Relaxed structures: I-42d ZnGeAs2(100) on I-4 Cu2ZnSnS4(100)

1 cell of ZnGeAs2(100) on 1 of Cu2ZnSnS4(100), with [010] along [010]; the film is strained by −3.6% and −4.6% in the plane and +3.9% along its normal. The learned potential PET-MAD placed the film on the substrate, for up to three pairs of terminations. DFT then relaxed up to 6 Å on each side of the interface, with the rest of the substrate held and the rest of the film rigid, and the same atoms of each slab alone.

The interface (32 As, 18 Cu, 16 Ge, 36 S, 9 Sn and 25 Zn atoms), relaxed in r2SCAN+rVV10:
136
Lattice="5.3958 0 0 0 10.7689 0 0 0 61.44" pbc="T T F"
S 1.843 4.797 6.77
S 3.369 6.274 6.873
Sn 2.123 8.341 7.984
Zn 5.387 5.524 8.159
Cu 2.264 3.329 8.359
Cu 0.347 10.395 8.749
S 1.499 1.409 9.292
S 4.068 4.079 9.445
S 4.008 9.297 9.457
S 1.252 6.74 9.668
Sn 0.036 2.68 10.847
Cu 2.706 5.37 10.763
Zn 2.773 10.751 10.755
Cu 5.345 8.118 10.91
S 4.066 6.667 12.114
S 1.294 9.521 12.125
S 4.011 1.289 12.24
S 1.458 4.083 12.223
Cu 0 0 13.52
Cu 2.698 2.692 13.52
Zn 0 5.385 13.52
Sn 2.698 8.077 13.52
S 1.393 1.3 14.79
S 3.968 4.085 14.825
S 1.305 6.684 14.947
S 4.125 9.469 14.913
Zn 2.698 0 16.218
Sn 0 2.692 16.218
Cu 2.698 5.385 16.218
Cu 0 8.077 16.218
S 4.091 6.684 17.488
S 1.27 9.469 17.523
S 4.003 1.3 17.645
S 1.428 4.085 17.61
Cu 0 0 18.916
Cu 2.698 2.692 18.916
Zn 0 5.385 18.916
Sn 2.698 8.077 18.916
S 1.393 1.3 20.186
S 3.968 4.085 20.221
S 1.305 6.684 20.343
S 4.125 9.469 20.308
Zn 2.698 0 21.614
Sn 0 2.692 21.614
Cu 2.698 5.385 21.614
Cu 0 8.077 21.614
S 4.091 6.684 22.884
S 1.27 9.469 22.919
S 4.003 1.3 23.041
S 1.428 4.085 23.006
Cu 0 0 24.311
Cu 2.698 2.692 24.311
Zn 0 5.385 24.311
Sn 2.698 8.077 24.311
S 1.403 1.293 25.571
S 3.97 4.09 25.614
S 1.303 6.677 25.738
S 4.13 9.461 25.709
Sn 0.021 2.699 26.992
Cu 2.686 5.379 27.005
Cu 5.355 8.025 27.013
Zn 2.697 10.763 27.014
S 4.061 6.652 28.321
S 1.257 9.428 28.277
S 3.996 1.344 28.419
S 1.444 4.079 28.423
Cu 0.053 0.07 29.617
Zn 5.359 5.317 29.71
Sn 2.723 8.137 29.745
Cu 2.796 2.769 29.766
As 1.378 1.395 31.024
S 1.302 6.616 31.134
S 4.087 4.028 31.174
As 4.247 9.584 31.175
Ge 5.394 2.658 32.538
Ge 2.68 0.051 32.552
Zn 2.705 5.343 32.556
Zn 0.052 8.032 32.592
As 4.032 1.369 34.017
As 1.337 4.022 34.004
As 4.053 6.71 34.033
As 1.368 9.426 34.022
Zn 0.012 0.023 35.461
Zn 2.691 2.691 35.492
Ge 0.009 5.37 35.485
Ge 2.721 8.095 35.482
As 1.363 6.734 36.914
As 4.09 9.431 36.945
As 1.355 1.343 36.972
As 4.037 4.041 36.951
Ge 0.01 2.7 38.409
Zn 2.71 5.401 38.408
Zn 0.009 8.063 38.408
Ge 2.708 10.758 38.41
As 4.055 1.346 39.853
As 1.373 4.041 39.875
As 4.059 6.731 39.901
As 1.344 9.421 39.877
Zn 0.012 0.017 41.346
Zn 2.707 2.678 41.346
Ge 0.01 5.373 41.348
Ge 2.708 8.084 41.347
As 1.361 1.347 42.839
As 4.042 4.036 42.815
As 1.357 6.731 42.791
As 4.071 9.425 42.813
Ge 0.01 2.7 44.285
Zn 2.71 5.401 44.284
Zn 0.009 8.063 44.283
Ge 2.708 10.758 44.286
As 4.055 1.346 45.728
As 1.373 4.041 45.751
As 4.059 6.731 45.777
As 1.344 9.421 45.753
Zn 0.012 0.017 47.222
Zn 2.707 2.678 47.221
Ge 0.01 5.373 47.224
Ge 2.708 8.084 47.223
As 1.361 1.347 48.715
As 4.042 4.036 48.691
As 1.357 6.731 48.666
As 4.071 9.425 48.689
Zn 0.072 8.099 50.103
Ge 5.387 2.659 50.169
Zn 2.661 5.345 50.179
Ge 2.66 10.768 50.204
As 4.141 6.729 51.464
As 4.038 1.328 51.711
As 1.264 4.023 51.658
As 1.431 9.306 51.682
Zn 4.821 10.023 52.772
Zn 3.03 3.168 52.972
Ge 0.073 5.577 53.1
Ge 3.148 8.212 53.053
As 1.968 6.542 54.54
As 3.725 4.738 54.663

The strained slab of I-42d ZnGeAs2(100) alone (32 As, 16 Ge and 16 Zn atoms), relaxed in r2SCAN+rVV10:
64
Lattice="5.3958 0 0 0 10.7689 0 0 0 38.4" pbc="T T F"
As 4.394 10.153 7.371
As 0.762 1.164 7.516
Ge 2.649 0.195 8.951
Ge 4.993 2.841 8.993
Zn 5.054 8.582 9.06
Zn 3.299 4.628 9.265
As 4.078 6.713 10.278
As 1.312 3.905 10.363
As 1.453 9.4 10.363
As 3.956 1.378 10.573
Ge 0.094 5.416 11.786
Ge 2.737 8.03 11.838
Zn 0.039 10.73 11.809
Zn 2.635 2.718 11.997
As 4.084 4.103 13.306
As 1.374 6.732 13.293
As 4.092 9.399 13.308
As 1.316 1.308 13.373
Ge 0.008 2.694 14.789
Zn 2.707 5.396 14.788
Zn 0.006 8.057 14.787
Ge 2.705 10.752 14.79
As 4.053 1.341 16.233
As 1.37 4.036 16.255
As 4.056 6.726 16.281
As 1.342 9.416 16.257
Zn 0.009 0.012 17.726
Zn 2.704 2.673 17.725
Ge 0.008 5.368 17.728
Ge 2.706 8.079 17.727
As 1.358 1.341 19.219
As 4.04 4.031 19.195
As 1.355 6.726 19.171
As 4.068 9.42 19.193
Ge 0.008 2.694 20.665
Zn 2.707 5.396 20.664
Zn 0.006 8.057 20.663
Ge 2.705 10.752 20.666
As 4.053 1.341 22.108
As 1.37 4.036 22.131
As 1.342 9.416 22.133
As 4.056 6.726 22.157
Zn 0.009 0.012 23.602
Zn 2.704 2.673 23.601
Ge 0.008 5.368 23.604
Ge 2.706 8.079 23.603
As 1.355 6.726 25.046
As 1.358 1.341 25.095
As 4.04 4.031 25.071
As 4.068 9.42 25.069
Ge 5.385 2.654 26.549
Zn 0.07 8.094 26.483
Zn 2.659 5.34 26.559
Ge 2.658 10.763 26.584
As 4.138 6.724 27.844
As 1.262 4.018 28.038
As 4.036 1.323 28.09
As 1.428 9.301 28.062
Zn 4.819 10.018 29.152
Zn 3.028 3.163 29.352
Ge 3.146 8.207 29.433
Ge 0.07 5.572 29.48
As 1.965 6.537 30.92
As 3.723 4.733 31.043

The interface (32 As, 18 Cu, 16 Ge, 36 S, 9 Sn and 25 Zn atoms), relaxed in r2SCAN+rVV10:
136
Lattice="5.3958 0 0 0 10.7689 0 0 0 61.44" pbc="T T F"
S 1.429 9.623 6.623
S 3.938 6.584 6.687
Sn 2.661 8.156 7.936
Cu 0.255 10.191 8.329
Zn 5.148 5.97 8.387
Cu 2.686 2.675 9.155
S 1.24 1.166 9.481
S 4.138 4.163 9.533
S 1.423 6.748 9.631
S 4.058 9.38 9.611
Cu 2.729 5.372 10.908
Cu 0.019 8.05 10.892
Zn 2.709 10.719 10.905
Sn 0.029 2.676 10.996
S 4.102 6.687 12.207
S 1.262 9.462 12.245
S 1.463 4.11 12.342
S 3.975 1.28 12.37
Cu 0 0 13.634
Cu 2.698 2.692 13.634
Zn 0 5.385 13.634
Sn 2.698 8.077 13.634
S 1.393 1.3 14.904
S 3.968 4.085 14.939
S 4.125 9.469 15.027
S 1.305 6.684 15.061
Zn 2.698 0 16.332
Sn 0 2.692 16.332
Cu 2.698 5.385 16.332
Cu 0 8.077 16.332
S 4.091 6.684 17.602
S 1.27 9.469 17.637
S 1.428 4.085 17.725
S 4.003 1.3 17.759
Cu 0 0 19.03
Cu 2.698 2.692 19.03
Zn 0 5.385 19.03
Sn 2.698 8.077 19.03
S 1.393 1.3 20.3
S 3.968 4.085 20.335
S 4.125 9.469 20.422
S 1.305 6.684 20.457
Zn 2.698 0 21.727
Sn 0 2.692 21.727
Cu 2.698 5.385 21.727
Cu 0 8.077 21.727
S 4.091 6.684 22.998
S 1.27 9.469 23.033
S 1.428 4.085 23.12
S 4.003 1.3 23.155
Cu 0 0 24.425
Cu 2.698 2.692 24.425
Zn 0 5.385 24.425
Sn 2.698 8.077 24.425
S 1.389 1.302 25.687
S 3.968 4.088 25.731
S 4.118 9.475 25.82
S 1.307 6.689 25.858
Zn 2.683 0.011 27.117
Sn 0.007 2.699 27.136
Cu 2.731 5.415 27.129
Cu 0.007 8.088 27.113
S 4.107 6.72 28.414
S 3.988 1.291 28.548
S 1.463 4.095 28.5
S 1.243 9.483 28.457
Cu 2.692 2.675 29.823
Zn 5.377 5.306 29.839
Sn 2.695 8.105 29.829
Cu 5.341 10.758 29.867
As 1.304 1.367 31.173
As 3.953 4.06 31.222
S 1.248 6.742 31.261
S 4.064 9.545 31.327
Ge 5.354 2.76 32.64
Ge 2.643 0.155 32.736
Zn 2.663 5.398 32.699
Zn 0.007 8.115 32.734
As 4.075 1.408 34.157
As 1.315 4.071 34.157
As 3.999 6.779 34.168
As 1.35 9.482 34.154
Zn 5.384 0.06 35.632
Zn 2.671 2.728 35.611
Ge 5.367 5.413 35.609
Ge 2.686 8.137 35.64
As 1.331 1.401 37.115
As 3.997 4.089 37.087
As 1.317 6.776 37.055
As 4.048 9.478 37.096
Ge 2.675 0.046 38.553
Ge 5.373 2.757 38.554
Zn 2.676 5.452 38.551
Zn 5.371 8.113 38.552
As 4.025 1.399 39.996
As 1.341 4.094 40.021
As 4.022 6.783 40.045
As 1.312 9.473 40.019
Zn 5.374 0.067 41.489
Zn 2.673 2.728 41.49
Ge 5.373 5.43 41.491
Ge 2.675 8.141 41.492
As 1.328 6.784 42.934
As 1.324 1.399 42.983
As 4.01 4.089 42.956
As 4.039 9.478 42.959
Ge 2.675 0.046 44.429
Ge 5.373 2.757 44.429
Zn 2.676 5.452 44.427
Zn 5.371 8.113 44.428
As 4.025 1.399 45.872
As 1.341 4.094 45.897
As 4.022 6.783 45.92
As 1.312 9.473 45.895
Zn 5.374 0.067 47.365
Zn 2.673 2.728 47.366
Ge 5.373 5.43 47.367
Ge 2.675 8.141 47.367
As 4.01 4.089 48.832
As 1.328 6.784 48.81
As 4.039 9.478 48.835
As 1.324 1.399 48.858
Zn 2.613 5.415 50.247
Ge 2.694 0.086 50.312
Ge 0.025 2.747 50.348
Zn 0.024 8.169 50.323
As 3.94 6.785 51.608
As 1.254 4.208 51.826
As 1.421 9.491 51.802
As 4.042 1.418 51.854
Zn 3.26 3.491 52.916
Zn 5.051 10.347 53.116
Ge 4.933 5.303 53.197
Ge 2.612 7.937 53.244
As 0.718 6.972 54.684
As 4.356 8.776 54.807

The interface (32 As, 18 Cu, 16 Ge, 36 S, 9 Sn and 25 Zn atoms), relaxed in r2SCAN+rVV10:
136
Lattice="5.3958 0 0 0 10.7689 0 0 0 64" pbc="T T F"
S 1.843 4.797 7.543
S 3.369 6.274 7.647
Sn 2.123 8.341 8.758
Zn 5.387 5.524 8.933
Cu 2.264 3.329 9.133
Cu 0.347 10.395 9.523
S 1.499 1.409 10.066
S 4.068 4.079 10.219
S 4.008 9.297 10.231
S 1.252 6.74 10.442
Cu 2.706 5.37 11.537
Zn 2.773 10.751 11.53
Sn 0.036 2.68 11.621
Cu 5.345 8.118 11.684
S 4.066 6.667 12.888
S 1.294 9.521 12.899
S 4.011 1.289 13.014
S 1.458 4.083 12.997
Cu 0 0 14.294
Cu 2.698 2.692 14.294
Zn 0 5.385 14.294
Sn 2.698 8.077 14.294
S 1.393 1.3 15.564
S 3.968 4.085 15.599
S 1.305 6.684 15.721
S 4.125 9.469 15.687
Zn 2.698 0 16.992
Sn 0 2.692 16.992
Cu 2.698 5.385 16.992
Cu 0 8.077 16.992
S 4.091 6.684 18.262
S 1.27 9.469 18.297
S 4.003 1.3 18.419
S 1.428 4.085 18.384
Cu 0 0 19.69
Cu 2.698 2.692 19.69
Zn 0 5.385 19.69
Sn 2.698 8.077 19.69
S 1.393 1.3 20.96
S 3.968 4.085 20.995
S 1.305 6.684 21.117
S 4.125 9.469 21.082
Zn 2.698 0 22.387
Sn 0 2.692 22.387
Cu 2.698 5.385 22.387
Cu 0 8.077 22.387
S 4.091 6.684 23.658
S 1.27 9.469 23.693
S 4.003 1.3 23.815
S 1.428 4.085 23.78
Cu 0 0 25.085
Cu 2.698 2.692 25.085
Zn 0 5.385 25.085
Sn 2.698 8.077 25.085
S 1.411 1.272 26.34
S 3.951 4.091 26.365
S 1.267 6.745 26.521
S 4.137 9.465 26.478
Sn 5.364 2.653 27.733
Cu 2.684 5.435 27.737
Zn 2.643 10.663 27.804
Cu 0.023 8.152 27.912
S 1.399 4.086 29.046
S 4.029 6.741 28.997
S 3.987 1.24 29.193
S 1.31 9.498 29.262
Cu 0.552 0.602 30.23
Cu 2.616 2.708 30.331
Zn 5.272 5.382 30.359
Sn 3.043 8.262 30.799
S 4.142 3.785 31.622
S 1.475 6.479 31.599
Ge 0.527 2.355 31.876
Zn 0.396 7.618 33.242
As 3.969 6.271 33.953
As 1.835 9.406 34.016
As 4.756 1.523 34.089
As 1.126 3.261 34.093
Zn 0.218 5.2 35.386
Zn 2.956 2.477 35.485
Ge 3.047 7.856 35.475
Ge 0.385 10.583 35.532
As 1.584 6.526 36.927
As 4.365 9.238 36.949
As 4.318 3.851 36.993
As 1.727 1.108 37.063
Ge 0.288 2.472 38.443
Ge 2.949 5.207 38.436
Zn 0.284 7.871 38.437
Zn 3.038 10.493 38.491
As 4.315 1.133 39.924
As 1.633 3.828 39.902
As 4.344 6.522 39.926
As 1.629 9.212 39.95
Zn 2.982 2.496 41.395
Zn 0.281 5.157 41.395
Ge 2.98 7.859 41.396
Ge 0.282 10.57 41.397
As 4.33 9.212 42.84
As 1.646 1.138 42.864
As 4.327 3.827 42.888
As 1.618 6.517 42.862
Ge 0.282 2.474 44.334
Ge 2.98 5.185 44.335
Zn 0.284 7.88 44.333
Zn 2.978 10.541 44.333
As 4.315 1.133 45.8
As 1.633 3.828 45.778
As 4.344 6.522 45.802
As 1.629 9.212 45.826
Zn 2.982 2.496 47.271
Zn 0.281 5.157 47.271
Ge 2.98 7.859 47.272
Ge 0.282 10.57 47.273
As 1.646 1.138 48.74
As 1.618 6.517 48.738
As 4.33 9.212 48.716
As 4.327 3.827 48.764
Ge 0.282 2.474 50.21
Ge 2.98 5.185 50.211
Zn 0.284 7.88 50.209
Zn 2.978 10.541 50.209
As 4.383 6.522 51.614
As 4.307 1.137 51.717
As 1.626 3.8 51.656
As 1.645 9.198 51.698
Zn 0.205 5.113 53.131
Ge 3.051 7.842 53.103
Zn 2.843 2.39 53.236
Ge 0.342 10.583 53.197
As 1.995 6.129 54.515
As 3.789 4.346 54.579
As 4.604 8.924 54.641
As 1.302 1.353 54.807
Zn 2.975 10.554 54.993
Ge 3.447 5.748 56.462

The strained slab of I-42d ZnGeAs2(100) alone (32 As, 16 Ge and 16 Zn atoms), relaxed in r2SCAN+rVV10:
64
Lattice="5.3958 0 0 0 10.7689 0 0 0 38.4" pbc="T T F"
Ge 1.104 1.547 7.276
Zn 0.259 7.877 8.468
As 3.985 6.298 8.678
As 1.067 3.293 8.898
As 1.895 9.5 8.883
As 4.693 1.532 8.994
Zn 0.127 5.269 10.271
Ge 3.062 7.848 10.31
Zn 2.86 2.568 10.416
Ge 0.354 10.604 10.431
As 1.615 6.509 11.751
As 4.382 9.193 11.804
As 1.715 1.103 11.929
As 4.315 3.87 11.854
Ge 0.283 2.477 13.294
Ge 2.957 5.206 13.296
Zn 0.318 7.846 13.283
Zn 3.051 10.473 13.332
As 1.633 3.827 14.74
As 4.316 1.133 14.762
As 4.344 6.522 14.764
As 1.63 9.212 14.788
Zn 2.982 2.496 16.233
Zn 0.281 5.157 16.233
Ge 2.981 7.859 16.234
Ge 0.283 10.57 16.235
As 1.647 1.138 17.702
As 4.328 3.827 17.726
As 1.618 6.517 17.7
As 4.331 9.212 17.678
Ge 0.283 2.474 19.172
Ge 2.981 5.185 19.173
Zn 0.284 7.88 19.171
Zn 2.979 10.541 19.171
As 4.316 1.133 20.638
As 1.633 3.827 20.616
As 4.344 6.522 20.64
As 1.63 9.212 20.664
Zn 2.982 2.496 22.109
Zn 0.281 5.157 22.109
Ge 2.981 7.859 22.11
Ge 0.283 10.57 22.111
As 1.647 1.138 23.578
As 4.328 3.827 23.602
As 1.618 6.517 23.576
As 4.331 9.212 23.554
Ge 0.283 2.474 25.048
Ge 2.981 5.185 25.049
Zn 0.284 7.88 25.047
Zn 2.979 10.541 25.047
As 1.627 3.8 26.494
As 4.383 6.521 26.452
As 1.646 9.198 26.536
As 4.308 1.137 26.554
Ge 3.051 7.842 27.94
Zn 0.206 5.113 27.969
Ge 0.342 10.583 28.035
Zn 2.844 2.39 28.074
As 3.79 4.346 29.417
As 1.995 6.129 29.353
As 4.605 8.924 29.479
As 1.302 1.353 29.645
Zn 2.976 10.554 29.831
Ge 3.448 5.748 31.3
